Relaxed structures: Fm-3m Ag(100) on Fm-3m Al(100)

5 cells of Ag(100) on 5 of Al(100), with [03-1] along [01-3]; the film is strained by −2.6% and −2.6% in the plane and +3.5% along its normal. The learned potential PET-MAD placed the film on the substrate, for up to three pairs of terminations. DFT then relaxed up to 6 Å on each side of the interface, with the rest of the substrate held and the rest of the film rigid, and the same atoms of each slab alone.

The interface (Ag30Al30), relaxed in r2SCAN+rVV10:
60
Lattice="2.8127 5.6254 0 -5.6254 2.8127 0 0 0 35.84" pbc="T T F"
Al -1.409 1.403 6.513
Al -4.221 4.216 6.513
Al -1.409 4.216 6.513
Al 1.404 4.216 6.513
Al -1.409 7.028 6.513
Al -2.815 2.811 8.543
Al -0.002 2.811 8.543
Al -2.815 5.624 8.543
Al -0.003 5.624 8.543
Al 2.81 5.624 8.543
Al -1.407 1.406 10.557
Al -4.219 4.219 10.557
Al -1.407 4.219 10.557
Al 1.406 4.219 10.557
Al -1.407 7.031 10.557
Al -2.803 2.814 12.543
Al -0.007 2.812 12.545
Al -2.812 5.634 12.543
Al 0.002 5.625 12.537
Al -2.809 8.43 12.544
Al -1.411 1.381 14.54
Al -4.214 4.221 14.465
Al -1.396 4.245 14.544
Al 1.385 4.227 14.541
Al -1.377 7.024 14.542
Al -5.579 2.812 16.442
Al 0.001 2.77 16.447
Al -2.803 2.853 16.45
Al -2.849 5.635 16.455
Al 0.01 5.62 16.745
Ag -4.196 4.2 18.489
Ag -2.477 1.925 18.818
Ag -0.274 3.658 18.829
Ag 1.977 5.294 18.822
Ag -1.917 5.904 18.828
Ag -0.505 1.668 20.895
Ag -4.472 2.251 20.896
Ag -2.242 3.907 20.9
Ag 0.034 5.603 20.947
Ag -3.9 6.139 20.899
Ag -2.494 1.947 23.028
Ag -0.247 3.63 23.027
Ag -4.184 4.195 23.035
Ag 2.007 5.319 23.027
Ag -1.936 5.884 23.026
Ag -0.526 1.664 25.141
Ag -2.214 3.914 25.141
Ag 0.036 5.602 25.141
Ag -3.901 6.164 25.141
Ag -1.651 7.852 25.141
Ag -2.501 1.94 27.258
Ag -0.251 3.627 27.258
Ag -4.189 4.19 27.258
Ag 1.999 5.315 27.258
Ag -1.939 5.877 27.258
Ag -0.533 1.659 29.342
Ag -2.221 3.909 29.342
Ag 0.029 5.597 29.342
Ag -3.908 6.159 29.342
Ag -1.658 7.847 29.342

The strained slab of Fm-3m Ag(100) alone (Ag30), relaxed in r2SCAN+rVV10:
30
Lattice="2.8127 5.6254 0 -5.6254 2.8127 0 0 0 24" pbc="T T F"
Ag -2.494 1.943 6.743
Ag -0.244 3.63 6.743
Ag -4.181 4.193 6.743
Ag 2.007 5.318 6.743
Ag -1.931 5.88 6.743
Ag -0.524 1.661 8.828
Ag -2.212 3.912 8.828
Ag 0.038 5.599 8.828
Ag -3.9 6.162 8.828
Ag -1.649 7.849 8.828
Ag -2.491 1.943 10.944
Ag -0.24 3.631 10.944
Ag -4.178 4.194 10.944
Ag 2.01 5.319 10.944
Ag -1.928 5.881 10.944
Ag -0.52 1.663 13.056
Ag -2.207 3.913 13.056
Ag 0.043 5.601 13.056
Ag -3.895 6.164 13.056
Ag -1.645 7.851 13.056
Ag -2.495 1.939 15.173
Ag -0.245 3.627 15.173
Ag -4.183 4.189 15.173
Ag 2.005 5.315 15.173
Ag -1.933 5.877 15.173
Ag -0.527 1.659 17.257
Ag -2.214 3.909 17.257
Ag 0.036 5.596 17.257
Ag -3.902 6.159 17.257
Ag -1.652 7.846 17.257
